Relaxed surfaces of TeSeCd2 (I-42d)

Miller indices refer to the conventional cell with roughly a = 6.3 Å, c = 12.6 Å. A slab's termination, or an adsorbate's site, needn't be the most stable one. Unless it was free, the lattice is the bulk crystal's, which may come from another functional.

A (110) slab (12 Cd, 6 Se and 6 Te atoms), relaxed in r2SCAN+rVV10:
24
Lattice="7.7184 0 0 -2.5576 7.2823 0 0 0 25.7339" pbc="T T F"
Te 1.348 7.263 6.988
Se 6.431 3.625 7.129
Cd -1.003 6.093 7.834
Cd 4.188 2.582 7.906
Cd -0.014 2.854 9.284
Cd 2.417 6.372 9.414
Se 2.499 3.699 9.554
Te 7.62 0.064 9.652
Se 3.791 0.051 11.64
Cd 3.73 2.714 11.721
Te 6.384 3.695 11.69
Cd -1.274 6.504 11.984
Cd 2.585 6.504 13.749
Cd -0.13 2.714 14.013
Te 2.524 3.695 14.044
Se 7.65 0.051 14.094
Te 3.761 0.064 16.082
Se 6.358 3.699 16.18
Cd -1.442 6.372 16.32
Cd 3.845 2.854 16.45
Cd 0.329 2.582 17.828
Cd 2.856 6.093 17.899
Se 2.572 3.625 18.605
Te -2.511 7.263 18.746

A (102) slab (20 Cd, 10 Se and 10 Te atoms), relaxed in r2SCAN+rVV10:
40
Lattice="6.3113 0 0 0 17.8315 0 0 0 23.4924" pbc="T T F"
Te 6.31 13.31 6.967
Te 0.051 17.813 6.975
Se 0.09 4.505 7.205
Se 0.028 8.924 7.188
Cd 5.138 2.326 7.766
Cd 5.205 6.698 7.847
Cd 4.976 15.58 7.822
Cd 5.039 11.042 7.906
Cd 1.52 13.357 9.319
Cd 1.419 9.015 9.413
Cd 1.416 17.714 9.424
Te 3.025 2.209 9.539
Cd 1.312 4.458 9.532
Te 3.026 6.699 9.547
Se 3.012 11.147 9.532
Se 3.013 15.571 9.524
Cd 4.619 15.689 11.645
Cd 4.768 2.219 11.746
Cd 4.468 11.135 11.746
Te 6.224 13.358 11.671
Se 6.232 17.818 11.668
Se 6.232 4.451 11.825
Cd 4.619 6.58 11.847
Te 6.224 8.912 11.821
Te 3.026 15.571 13.945
Te 3.025 2.229 13.954
Se 3.013 6.698 13.969
Se 3.012 11.122 13.96
Cd 1.312 17.812 13.96
Cd 1.416 4.556 14.068
Cd 1.419 13.255 14.08
Cd 1.52 8.913 14.174
Cd 5.039 11.228 15.586
Cd 5.205 15.572 15.646
Cd 5.138 2.112 15.727
Cd 4.976 6.69 15.67
Se 0.028 13.346 16.304
Se 0.09 17.765 16.288
Te 0.051 4.457 16.517
Te 6.31 8.959 16.526

A (001) slab (8 Cd, 4 Se and 4 Te atoms), relaxed in r2SCAN+rVV10:
16
Lattice="6.3113 0 0 0 6.3113 0 0 0 26.9748" pbc="T T F"
Cd 1.69 1.593 8.608
Te 6.077 3.385 8.607
Se 3.362 6.101 8.775
Cd 4.777 1.465 10.313
Cd 1.574 4.817 10.314
Se 0.058 0.037 11.903
Te 3.128 3.105 11.924
Cd 4.88 4.742 13.392
Cd 1.432 1.587 13.583
Se 6.253 3.193 15.071
Te 3.184 6.26 15.051
Cd 4.737 1.661 16.661
Cd 1.534 4.621 16.662
Se 2.95 2.945 18.2
Te 0.234 0.23 18.368
Cd 4.621 4.749 18.367

A (103) slab (24 Cd, 12 Se and 12 Te atoms), relaxed in r2SCAN+rVV10 with the first 18 atoms held:
48
Lattice="11.8 0 0 3.3757 12.1629 0 0 0 24.8666" pbc="T T F"
Te 9.261 3.98 10.686
Te 10.949 10.061 10.686
Cd 11.826 5.05 11.122
Cd 13.514 11.131 11.122
Te 1.673 2.811 11.559
Te 3.361 8.892 11.559
Cd 4.313 3.716 11.919
Cd 6.001 9.797 11.919
Se 5.885 1.642 12.433
Se 7.573 7.723 12.433
Cd 8.376 2.443 12.87
Cd 10.064 8.525 12.87
Se 10.097 0.473 13.307
Se 11.785 6.554 13.307
Cd 0.714 1.439 13.821
Cd 2.401 7.521 13.821
Te 4.197 5.385 14.181
Te 5.885 11.466 14.181
Te 2.236 2.769 6.875
Te 6.642 1.193 7.804
Te 8.404 7.293 7.805
Cd 4.599 3.052 8.075
Cd 7.529 9.616 8.682
Se 12.608 6.01 8.773
Se 10.904 0.016 8.853
Cd 1.269 1.471 9.033
Cd 9.064 1.787 8.953
Cd 10.877 7.866 9.008
Se 5.055 5.113 9.776
Cd 2.997 6.732 9.865
Se 6.602 11.512 9.966
Cd 5.799 0.148 10.245
Cd 7.474 6.12 10.26
Cd 5.14 0.339 14.626
Cd 6.789 6.372 14.629
Cd 11.204 4.585 14.933
Te 10.393 10.387 14.983
Te 8.449 4.177 15.138
Cd 13.234 11.412 15.739
Cd 3.349 3.315 15.818
Cd 4.819 9.454 15.805
Se 14.146 8.955 16.011
Se 0.832 2.821 16.083
Cd 8.411 9.189 16.22
Se 4.987 1.642 16.887
Cd 7.549 2.031 16.876
Se 6.514 7.785 16.903
Te 9.593 0.728 17.977
